Relaxed structures from a DFT study of one Fe atom on free-standing pristine monolayer GaSe

They can include metastable forms and reference structures, such as a clean host or a free molecule. Learned potentials proposed many of the starting structures, and made any amorphous part.

A slab (FeGa32Se32, net moment 2 μB), relaxed in r2SCAN+rVV10:
65
Lattice="15.0029 0 0 -7.5014 12.9929 0 0 0 19" pbc="T T F"
Se 1.875 1.08 6.327
Se 5.626 1.069 6.321
Se 9.363 1.068 6.315
Se 13.113 1.08 6.331
Se -0.004 4.326 6.329
Se 3.746 4.329 6.322
Se 7.496 4.321 6.324
Se 11.247 4.332 6.315
Se -1.878 7.569 6.327
Se 1.871 7.569 6.328
Se 5.615 7.566 6.323
Se 9.378 7.567 6.322
Se -3.746 10.812 6.313
Se -0.003 10.817 6.328
Se 3.743 10.815 6.326
Se 7.495 10.814 6.322
Ga -0.007 2.156 7.474
Ga 3.756 2.162 7.49
Ga 7.497 2.154 7.482
Ga 11.228 2.167 7.49
Ga -1.885 5.404 7.483
Ga 1.875 5.406 7.485
Ga 5.622 5.403 7.484
Ga 9.373 5.403 7.482
Ga 3.746 8.65 7.484
Ga 7.496 8.646 7.483
Ga -3.754 8.651 7.48
Ga -0.004 8.652 7.486
Ga -5.624 11.898 7.46
Ga -1.879 11.901 7.48
Ga 1.87 11.904 7.483
Ga 5.621 11.904 7.471
Ga -0.005 2.166 9.908
Ga 3.763 2.16 9.933
Ga 7.499 2.155 9.913
Ga 11.236 2.157 9.934
Ga -1.888 5.404 9.915
Ga 1.877 5.406 9.917
Ga 5.622 5.4 9.915
Ga 9.374 5.399 9.913
Ga -3.755 8.649 9.913
Ga 3.747 8.649 9.917
Ga 7.497 8.627 9.925
Ga -0.004 8.651 9.918
Ga -5.612 11.886 9.895
Ga -1.876 11.903 9.913
Ga 1.869 11.906 9.915
Ga 5.614 11.893 9.907
Se 1.826 1.036 11.107
Se 13.174 1.043 11.12
Se 5.631 1.072 11.078
Se 9.361 1.073 11.082
Se -0.004 4.323 11.073
Se 3.75 4.327 11.082
Se 7.498 4.32 11.074
Se 11.243 4.327 11.08
Se -1.883 7.568 11.075
Se 1.874 7.569 11.078
Se 5.618 7.562 11.08
Se 9.376 7.562 11.076
Se -3.751 10.815 11.078
Se -0.004 10.82 11.074
Se 3.746 10.818 11.076
Se 7.506 10.863 11.105
Fe 7.517 12.944 12.687

A slab (FeGa32Se32, net moment 2 μB), relaxed in r2SCAN+rVV10:
65
Lattice="15.0029 0 0 -7.5014 12.9929 0 0 0 19" pbc="T T F"
Se 1.877 1.086 6.331
Se 5.628 1.074 6.315
Se 9.364 1.076 6.324
Se 13.117 1.087 6.328
Se -0.009 4.331 6.333
Se 3.743 4.34 6.315
Se 7.494 4.329 6.327
Se 11.243 4.336 6.325
Se -1.885 7.576 6.331
Se 1.865 7.575 6.329
Se 5.612 7.575 6.324
Se 9.375 7.573 6.325
Se -3.757 10.823 6.332
Se -0.011 10.824 6.329
Se 3.731 10.818 6.31
Se 7.497 10.819 6.328
Ga -0.003 2.161 7.477
Ga 3.763 2.175 7.491
Ga 7.491 2.161 7.483
Ga 11.236 2.168 7.488
Ga -1.888 5.412 7.488
Ga 1.872 5.411 7.485
Ga 5.616 5.41 7.483
Ga 9.368 5.411 7.487
Ga -3.76 8.656 7.488
Ga -0.009 8.659 7.489
Ga 3.741 8.658 7.481
Ga 7.494 8.65 7.488
Ga -5.634 11.913 7.477
Ga -1.881 11.912 7.485
Ga 1.865 11.907 7.481
Ga 5.609 11.903 7.458
Ga -0.007 2.17 9.912
Ga 3.747 2.165 9.935
Ga 7.488 2.163 9.914
Ga 11.222 2.174 9.931
Ga -1.889 5.412 9.92
Ga 1.875 5.41 9.918
Ga 5.615 5.406 9.915
Ga 9.366 5.41 9.919
Ga 7.491 8.634 9.93
Ga -3.761 8.654 9.919
Ga -0.009 8.659 9.92
Ga 3.741 8.656 9.915
Ga -5.628 11.905 9.912
Ga -1.88 11.915 9.917
Ga 1.863 11.908 9.914
Ga 5.592 11.892 9.892
Se 1.813 1.049 11.131
Se 13.155 1.042 11.102
Se 5.626 1.081 11.082
Se 9.359 1.079 11.078
Se -0.008 4.328 11.076
Se 3.748 4.335 11.083
Se 7.492 4.327 11.076
Se 11.239 4.334 11.085
Se -1.886 7.575 11.08
Se 1.869 7.574 11.076
Se 5.612 7.569 11.079
Se 9.371 7.569 11.085
Se -3.759 10.825 11.076
Se -0.009 10.827 11.076
Se 3.736 10.821 11.08
Se 7.478 10.875 11.102
Fe 7.44 12.959 12.69

A slab (FeGa32Se32), relaxed in r2SCAN+rVV10:
65
Lattice="15.0029 0 0 -7.5014 12.9929 0 0 0 19" pbc="T T F"
Se 13.131 1.202 6.847
Se 3.648 10.769 6.844
Se 7.605 10.773 6.845
Se 1.87 1.081 7.125
Se 5.631 1.092 7.063
Se 9.392 1.08 7.128
Se 0.004 4.323 7.115
Se 3.76 4.332 7.063
Se 7.5 4.331 7.063
Se 11.254 4.324 7.115
Se -1.872 7.582 7.061
Se 1.886 7.584 7.115
Se 5.63 7.595 7.128
Se 9.37 7.586 7.117
Se -3.757 10.836 7.115
Se 0.009 10.836 7.115
Ga 5.625 11.91 7.637
Ga -0.042 2.137 8.247
Ga 11.304 2.138 8.249
Ga 3.769 2.177 8.243
Ga 7.493 2.177 8.244
Ga 1.897 5.404 8.245
Ga 5.63 5.402 8.244
Ga 9.361 5.405 8.245
Ga 3.756 8.719 8.246
Ga 7.502 8.722 8.249
Ga -5.673 11.89 8.246
Ga -1.874 11.935 8.244
Ga 1.927 11.887 8.246
Ga -1.873 5.433 8.252
Ga -3.733 8.656 8.251
Ga -0.012 8.656 8.251
Ga 5.622 11.907 10.018
Ga -0.058 2.146 10.707
Ga 11.32 2.146 10.71
Ga 3.763 2.174 10.673
Ga 7.498 2.173 10.675
Ga -1.872 5.435 10.68
Ga 1.892 5.409 10.662
Ga 5.631 5.408 10.674
Ga 9.368 5.41 10.663
Ga -3.732 8.656 10.68
Ga -0.014 8.655 10.68
Ga 3.739 8.729 10.708
Ga 7.517 8.733 10.71
Ga -5.673 11.872 10.706
Ga -1.872 11.929 10.662
Ga 1.927 11.868 10.708
Se 1.868 1.08 11.791
Se 5.63 1.089 11.841
Se 9.393 1.077 11.792
Se 0.018 4.347 11.803
Se 3.757 4.333 11.84
Se 7.503 4.333 11.842
Se 11.242 4.347 11.805
Se 1.872 7.562 11.805
Se 5.628 7.598 11.792
Se 9.385 7.564 11.804
Se -3.729 10.837 11.802
Se -0.018 10.835 11.804
Se -1.873 7.582 11.862
Se 13.133 1.299 12.092
Se 3.556 10.716 12.102
Se 7.689 10.727 12.09
Fe 5.618 11.908 12.156

A slab (FeGa32Se32, net moment 2 μB), relaxed in r2SCAN+rVV10:
65
Lattice="15.0029 0 0 -7.5014 12.9929 0 0 0 19" pbc="T T F"
Se 1.886 1.085 6.334
Se 5.634 1.077 6.321
Se 9.37 1.078 6.325
Se 13.124 1.085 6.325
Se -0.001 4.336 6.326
Se 3.75 4.34 6.32
Se 7.5 4.331 6.329
Se 11.252 4.339 6.326
Se -1.875 7.579 6.332
Se 1.874 7.579 6.334
Se 5.619 7.576 6.322
Se 9.384 7.575 6.322
Se -3.745 10.823 6.331
Se 0 10.827 6.332
Se 3.744 10.824 6.324
Se 7.504 10.819 6.334
Ga 0.002 2.166 7.471
Ga 3.767 2.175 7.494
Ga 7.5 2.164 7.487
Ga 11.245 2.17 7.483
Ga -1.877 5.414 7.487
Ga 1.878 5.412 7.486
Ga 5.623 5.415 7.486
Ga 9.375 5.416 7.487
Ga 7.501 8.646 7.494
Ga -3.752 8.656 7.487
Ga -0.001 8.662 7.491
Ga 3.752 8.659 7.486
Ga -5.623 11.909 7.476
Ga -1.872 11.913 7.488
Ga 1.874 11.911 7.487
Ga 5.624 11.908 7.47
Ga -0.005 2.179 9.907
Ga 3.759 2.177 9.938
Ga 7.496 2.167 9.918
Ga 11.226 2.18 9.925
Ga -1.879 5.414 9.92
Ga 1.88 5.413 9.919
Ga 5.623 5.414 9.917
Ga 9.372 5.417 9.918
Ga 7.495 8.648 9.937
Ga -3.753 8.654 9.92
Ga -0.001 8.662 9.923
Ga 3.753 8.657 9.919
Ga -5.614 11.904 9.91
Ga -1.871 11.915 9.92
Ga 1.873 11.912 9.92
Ga 5.608 11.906 9.905
Se 1.822 1.054 11.118
Se 5.633 1.083 11.085
Se 9.369 1.084 11.082
Se 13.161 1.061 11.111
Se 0.001 4.331 11.081
Se 3.755 4.34 11.086
Se 7.499 4.331 11.077
Se 11.246 4.337 11.082
Se -1.878 7.576 11.081
Se 1.877 7.577 11.078
Se 5.62 7.57 11.085
Se 9.379 7.573 11.085
Se -3.747 10.825 11.076
Se 0.001 10.83 11.081
Se 3.749 10.825 11.082
Se 7.497 10.887 11.114
Fe 14.963 0.018 12.68

A slab (FeGa32Se32), relaxed in r2SCAN+rVV10:
65
Lattice="15.0029 0 0 -7.5014 12.9929 0 0 0 19" pbc="T T F"
Se 1.978 1.023 6.846
Se 13.022 1.023 6.846
Se -0.002 4.45 6.848
Se 5.618 1.089 7.117
Se 9.382 1.088 7.117
Se 3.738 4.325 7.13
Se 7.5 4.338 7.064
Se 11.261 4.325 7.129
Se -1.878 7.571 7.117
Se 1.875 7.571 7.117
Se 5.63 7.576 7.065
Se 9.37 7.576 7.064
Se -3.76 10.83 7.117
Se -0.002 10.828 7.061
Se 3.757 10.83 7.116
Se 7.5 10.84 7.13
Ga -0.002 2.164 7.635
Ga 3.7 2.14 8.248
Ga 11.299 2.14 8.247
Ga 7.5 2.188 8.246
Ga -1.83 5.385 8.248
Ga 1.827 5.384 8.249
Ga 5.637 5.421 8.246
Ga 9.362 5.421 8.246
Ga 7.5 8.648 8.246
Ga -3.772 8.651 8.246
Ga 3.768 8.651 8.246
Ga -5.629 11.966 8.248
Ga 5.626 11.966 8.247
Ga -0.002 8.68 8.252
Ga -1.862 11.901 8.252
Ga 1.859 11.901 8.252
Ga -0.001 2.164 10.015
Ga 3.7 2.122 10.709
Ga 11.3 2.123 10.708
Ga 7.5 2.182 10.663
Ga -1.815 5.393 10.709
Ga 1.811 5.393 10.71
Ga 5.633 5.419 10.676
Ga 9.367 5.419 10.676
Ga -3.766 8.655 10.663
Ga -0.002 8.681 10.681
Ga 3.763 8.655 10.663
Ga 7.5 8.653 10.676
Ga -1.86 11.901 10.681
Ga 1.857 11.901 10.681
Ga -5.614 11.975 10.708
Ga 5.611 11.976 10.708
Se 5.644 1.088 11.805
Se 9.356 1.088 11.805
Se 3.736 4.324 11.793
Se 7.5 4.334 11.843
Se 11.263 4.324 11.793
Se -1.891 7.594 11.805
Se 1.888 7.594 11.805
Se 5.627 7.578 11.843
Se 9.373 7.578 11.843
Se -3.747 10.809 11.805
Se 3.744 10.809 11.805
Se 7.5 10.843 11.792
Se -0.001 10.828 11.864
Se 2.063 0.974 12.095
Se 12.938 0.975 12.093
Se -0.002 4.551 12.096
Fe 0 2.168 12.154

A slab (FeGa32Se32, net moment 2 μB), relaxed in r2SCAN+rVV10:
65
Lattice="15.0029 0 0 -7.5014 12.9929 0 0 0 19" pbc="T T F"
Se 1.838 1.097 6.324
Se 5.602 1.097 6.321
Se 9.352 1.095 6.323
Se 13.091 1.095 6.324
Se 11.222 4.346 6.325
Se -0.03 4.351 6.323
Se 3.72 4.359 6.309
Se 7.47 4.351 6.322
Se -1.896 7.588 6.313
Se 1.844 7.597 6.328
Se 5.596 7.597 6.327
Se 9.336 7.588 6.313
Se -3.782 10.83 6.332
Se -0.027 10.842 6.328
Se 3.72 10.843 6.328
Se 7.467 10.842 6.33
Ga -0.038 2.184 7.487
Ga 3.721 2.189 7.455
Ga 7.477 2.184 7.484
Ga 11.221 2.182 7.485
Ga -1.905 5.431 7.482
Ga 1.845 5.43 7.48
Ga 5.596 5.43 7.479
Ga 9.346 5.431 7.482
Ga -3.781 8.652 7.491
Ga -0.034 8.673 7.483
Ga 3.72 8.678 7.486
Ga 7.474 8.673 7.483
Ga -5.654 11.924 7.473
Ga -1.909 11.924 7.472
Ga 1.847 11.927 7.485
Ga 5.592 11.928 7.485
Ga -0.047 2.193 9.93
Ga 3.72 2.209 9.89
Ga 7.49 2.193 9.927
Ga 11.222 2.184 9.916
Ga -1.907 5.432 9.913
Ga 1.841 5.431 9.913
Ga 5.599 5.432 9.913
Ga 9.349 5.433 9.913
Ga -3.78 8.667 9.934
Ga -0.035 8.671 9.915
Ga 3.721 8.678 9.918
Ga 7.476 8.671 9.915
Ga -5.664 11.921 9.908
Ga -1.899 11.921 9.907
Ga 1.848 11.929 9.916
Ga 5.591 11.929 9.917
Se 1.899 1.083 11.103
Se 5.544 1.084 11.101
Se 9.353 1.098 11.081
Se 13.089 1.098 11.082
Se 11.222 4.348 11.075
Se -0.034 4.353 11.078
Se 3.72 4.352 11.077
Se 7.475 4.353 11.076
Se -1.901 7.585 11.082
Se 1.842 7.595 11.074
Se 5.599 7.594 11.075
Se 9.342 7.586 11.081
Se -0.031 10.843 11.073
Se 3.72 10.846 11.079
Se 7.47 10.843 11.073
Se -3.782 10.901 11.121
Fe 3.727 0.063 12.691

A slab (FeGa32Se32), relaxed in r2SCAN+rVV10:
65
Lattice="15.0029 0 0 -7.5014 12.9929 0 0 0 19" pbc="T T F"
Se 1.86 1.075 7.022
Se 5.62 1.08 7.013
Se 9.38 1.08 7.011
Se 13.141 1.074 7.026
Se -0.001 4.342 6.998
Se 3.744 4.33 7.013
Se 7.5 4.332 6.979
Se 11.256 4.33 7.012
Se -1.877 7.58 7.011
Se 1.874 7.58 7.012
Se 5.624 7.586 7.011
Se 9.376 7.586 7.011
Se -3.744 10.823 7
Se -0.001 10.829 7.012
Se 3.742 10.824 7.004
Se 7.5 10.847 7.027
Ga 0 2.188 8.182
Ga 3.736 2.158 8.153
Ga 7.501 2.175 8.155
Ga 11.264 2.158 8.152
Ga -1.871 5.417 8.172
Ga 1.868 5.417 8.172
Ga 5.633 5.411 8.155
Ga 9.367 5.41 8.154
Ga -3.747 8.666 8.172
Ga -0.001 8.663 8.171
Ga 3.745 8.666 8.173
Ga 7.5 8.678 8.152
Ga -5.609 11.902 8.185
Ga -1.878 11.905 8.173
Ga 1.874 11.906 8.174
Ga 5.608 11.902 8.19
Ga 0.001 2.14 10.621
Ga 3.768 2.177 10.582
Ga 7.501 2.175 10.583
Ga 11.23 2.178 10.581
Ga -1.87 5.407 10.604
Ga 1.867 5.406 10.604
Ga 5.633 5.411 10.583
Ga 9.367 5.41 10.583
Ga 7.5 8.639 10.58
Ga -3.755 8.67 10.604
Ga -0.002 8.663 10.602
Ga 3.751 8.669 10.605
Ga -5.647 11.926 10.623
Ga -1.886 11.909 10.605
Ga 1.881 11.91 10.606
Ga 5.644 11.922 10.627
Se 5.64 1.093 11.743
Se 9.361 1.093 11.745
Se 3.764 4.34 11.743
Se 11.236 4.339 11.743
Se 5.626 7.564 11.744
Se 9.375 7.564 11.744
Fe 0.004 0.006 11.781
Se -0.002 4.316 11.765
Se 7.5 4.332 11.75
Se -1.878 7.578 11.756
Se 1.874 7.577 11.757
Se -3.765 10.833 11.765
Se -0.003 10.829 11.758
Se 3.757 10.832 11.766
Se 2.048 1.181 12.021
Se 12.954 1.174 12.013
Se 7.494 10.635 12.011

A slab (FeGa32Se32), relaxed in r2SCAN+rVV10:
65
Lattice="15.0029 0 0 -7.5014 12.9929 0 0 0 19" pbc="T T F"
Se 13.163 1.062 6.704
Se 5.651 1.073 7.127
Se 0.023 4.335 7.113
Se 3.776 4.323 7.118
Se 7.52 4.32 7.116
Se -1.861 7.568 7.127
Se 1.895 7.567 7.138
Se 5.645 7.561 7.118
Se 9.397 7.561 7.127
Se -3.742 10.822 7.127
Se 0.016 10.82 7.127
Se 3.758 10.805 7.113
Se 1.891 1.087 7.153
Se 9.419 1.08 7.161
Se 11.275 4.295 7.161
Se 7.505 10.811 7.154
Ga -0.085 2.135 8.155
Ga 11.428 2.064 8.198
Ga 5.61 11.999 8.154
Ga 3.782 2.167 8.287
Ga 7.528 2.163 8.287
Ga -1.854 5.4 8.288
Ga 1.904 5.395 8.286
Ga 5.65 5.399 8.283
Ga 9.391 5.391 8.287
Ga 3.781 8.646 8.286
Ga 7.515 8.634 8.287
Ga -3.736 8.653 8.284
Ga 0.012 8.655 8.285
Ga -5.616 11.904 8.29
Ga -1.861 11.9 8.284
Ga 1.897 11.898 8.288
Fe 13.22 1.029 9.499
Ga 3.781 2.167 10.713
Ga 7.528 2.163 10.713
Ga -1.854 5.4 10.713
Ga 1.903 5.395 10.715
Ga 5.65 5.399 10.717
Ga 9.391 5.391 10.713
Ga 3.781 8.646 10.715
Ga 7.515 8.634 10.713
Ga -3.736 8.653 10.717
Ga 0.012 8.655 10.716
Ga -5.616 11.904 10.712
Ga -1.861 11.9 10.717
Ga 1.897 11.898 10.713
Ga -0.086 2.134 10.844
Ga 11.428 2.064 10.802
Ga 5.61 12 10.844
Se 1.891 1.087 11.847
Se 9.419 1.08 11.839
Se 11.275 4.295 11.839
Se 7.505 10.811 11.847
Se 5.651 1.073 11.874
Se 0.023 4.334 11.887
Se 3.776 4.323 11.882
Se 7.52 4.32 11.885
Se -1.861 7.568 11.874
Se 1.895 7.567 11.862
Se 5.645 7.561 11.883
Se 9.397 7.562 11.874
Se -3.742 10.822 11.875
Se 0.016 10.82 11.874
Se 3.759 10.805 11.887
Se 13.163 1.062 12.296

A slab (FeGa32Se32), relaxed in r2SCAN+rVV10:
65
Lattice="15.0029 0 0 -7.5014 12.9929 0 0 0 19" pbc="T T F"
Se 1.892 1.082 6.704
Se 5.624 1.097 7.148
Se 9.379 1.086 7.127
Se 3.752 4.348 7.115
Se 7.503 4.336 7.117
Se 11.247 4.333 7.116
Se -1.879 7.575 7.126
Se 1.866 7.579 7.126
Se 5.623 7.582 7.137
Se 9.372 7.574 7.118
Se -0.015 10.833 7.126
Se 3.743 10.831 7.127
Se 7.488 10.821 7.114
Se 13.144 1.09 7.155
Se -0.002 4.305 7.166
Se -3.774 10.827 7.157
Ga 0.146 2.069 8.198
Ga 3.655 2.147 8.15
Ga -5.669 12.024 8.16
Ga 7.51 2.18 8.287
Ga 11.257 2.176 8.286
Ga -1.885 5.406 8.288
Ga 1.872 5.412 8.289
Ga 5.633 5.41 8.286
Ga 9.377 5.413 8.283
Ga -3.761 8.648 8.288
Ga -0.008 8.664 8.284
Ga 3.739 8.666 8.285
Ga 7.509 8.661 8.286
Ga -1.889 11.914 8.289
Ga 1.866 11.912 8.283
Ga 5.625 11.911 8.287
Fe 1.946 1.052 9.5
Ga 7.51 2.18 10.713
Ga 11.257 2.176 10.713
Ga -1.885 5.406 10.713
Ga 1.872 5.412 10.713
Ga 5.634 5.411 10.714
Ga 9.377 5.413 10.718
Ga -3.761 8.648 10.713
Ga -0.008 8.664 10.717
Ga 3.739 8.666 10.716
Ga 7.509 8.662 10.715
Ga -1.888 11.915 10.711
Ga 1.866 11.912 10.715
Ga 5.624 11.911 10.712
Ga 0.146 2.07 10.802
Ga 3.654 2.147 10.849
Ga -5.669 12.024 10.839
Se 13.143 1.09 11.845
Se -0.002 4.305 11.835
Se -3.774 10.827 11.842
Se 5.624 1.097 11.852
Se 9.379 1.086 11.872
Se 3.752 4.348 11.886
Se 7.503 4.336 11.883
Se 11.247 4.332 11.884
Se -1.879 7.575 11.875
Se 1.866 7.579 11.875
Se 5.623 7.582 11.863
Se 9.372 7.574 11.883
Se -0.015 10.833 11.874
Se 3.743 10.831 11.873
Se 7.488 10.821 11.886
Se 1.892 1.082 12.296

A slab (FeGa32Se32), relaxed in r2SCAN+rVV10:
65
Lattice="15.0029 0 0 -7.5014 12.9929 0 0 0 19" pbc="T T F"
Se 1.929 1.129 6.941
Se 7.486 10.758 6.945
Se 13.055 1.123 6.954
Se 5.619 1.092 7.194
Se 9.361 1.092 7.191
Se 3.744 4.339 7.194
Se 7.49 4.337 7.167
Se 11.235 4.338 7.191
Se -1.885 7.589 7.179
Se 1.858 7.587 7.176
Se 5.614 7.579 7.192
Se 9.363 7.58 7.193
Se -0.015 10.829 7.179
Se -0.012 4.241 7.323
Se -3.853 10.885 7.328
Se 3.819 10.88 7.321
Ga -0.006 1.88 8.282
Ga 3.691 2.144 8.301
Ga 11.286 2.145 8.301
Ga 7.49 2.182 8.341
Ga -1.892 5.417 8.34
Ga 1.867 5.418 8.34
Ga 5.625 5.414 8.341
Ga 9.355 5.414 8.341
Ga -3.77 8.668 8.341
Ga -0.013 8.668 8.341
Ga 3.741 8.665 8.339
Ga 7.488 8.722 8.301
Ga -1.891 11.921 8.342
Ga 1.862 11.921 8.34
Ga -5.9 12.069 8.284
Ga 5.864 12.055 8.282
Fe 0 0.002 10.082
Ga 3.706 2.153 10.754
Ga 7.492 2.191 10.769
Ga 11.273 2.154 10.753
Ga 5.629 5.412 10.768
Ga 9.35 5.411 10.769
Ga -1.931 5.45 10.759
Ga 1.906 5.451 10.759
Ga -3.757 8.616 10.761
Ga 3.733 8.617 10.759
Ga -0.011 8.668 10.78
Ga 7.489 8.708 10.753
Ga -1.839 11.939 10.762
Ga 1.817 11.938 10.76
Ga -0.005 2.234 10.872
Ga -5.579 11.887 10.883
Ga 5.562 11.884 10.87
Se 5.61 1.105 11.916
Se 9.371 1.103 11.917
Se 3.749 4.327 11.915
Se 11.231 4.326 11.917
Se -0.012 4.382 11.899
Se 5.628 7.583 11.915
Se 9.349 7.583 11.916
Se -3.72 10.81 11.906
Se 3.701 10.813 11.899
Se 13.083 1.109 12.045
Se 7.49 4.338 11.953
Se -1.884 7.587 11.962
Se 1.86 7.588 11.962
Se -0.011 10.83 11.962
Se 1.901 1.114 12.059
Se 7.487 10.794 12.054

A slab (FeGa32Se32), relaxed in r2SCAN+rVV10:
65
Lattice="15.0029 0 0 -7.5014 12.9929 0 0 0 19" pbc="T T F"
Se 1.898 1.112 6.938
Se 13.076 1.109 6.947
Se 7.484 10.797 6.949
Se 7.486 4.34 7.044
Se -1.888 7.589 7.038
Se 1.857 7.59 7.037
Se -0.014 10.831 7.038
Se 5.606 1.105 7.084
Se 9.366 1.105 7.082
Se 3.746 4.329 7.083
Se 11.226 4.328 7.082
Se -0.016 4.386 7.097
Se 5.625 7.585 7.083
Se 9.346 7.585 7.083
Se -3.725 10.812 7.096
Se 3.7 10.816 7.105
Ga -0.013 2.235 8.118
Ga -5.585 11.89 8.118
Ga 5.561 11.891 8.132
Ga 3.7 2.154 8.244
Ga 7.487 2.193 8.23
Ga 11.27 2.154 8.245
Ga 5.627 5.413 8.23
Ga 9.346 5.412 8.23
Ga -1.935 5.452 8.239
Ga 1.903 5.453 8.239
Ga -3.762 8.618 8.239
Ga 3.731 8.618 8.24
Ga -0.015 8.67 8.22
Ga 7.486 8.71 8.246
Ga -1.842 11.94 8.239
Ga 1.812 11.941 8.24
Fe -0.004 0.012 8.923
Ga -0.01 1.875 10.716
Ga 3.686 2.146 10.699
Ga 11.283 2.147 10.699
Ga 7.487 2.186 10.658
Ga -1.895 5.418 10.659
Ga 1.862 5.418 10.659
Ga 5.621 5.417 10.658
Ga 9.351 5.416 10.658
Ga -3.771 8.669 10.659
Ga -0.016 8.67 10.659
Ga 3.738 8.667 10.66
Ga 7.485 8.724 10.7
Ga -1.893 11.922 10.659
Ga 1.858 11.923 10.659
Ga -5.898 12.072 10.718
Ga 5.861 12.063 10.72
Se -0.016 4.239 11.673
Se -3.854 10.886 11.674
Se 3.816 10.882 11.676
Se 5.615 1.095 11.804
Se 9.357 1.095 11.808
Se 3.741 4.341 11.805
Se 7.486 4.34 11.832
Se 11.231 4.341 11.807
Se -1.887 7.589 11.819
Se 1.855 7.588 11.821
Se 5.611 7.582 11.808
Se 9.36 7.582 11.807
Se -0.017 10.831 11.821
Se 1.928 1.13 12.063
Se 13.048 1.125 12.052
Se 7.483 10.763 12.054
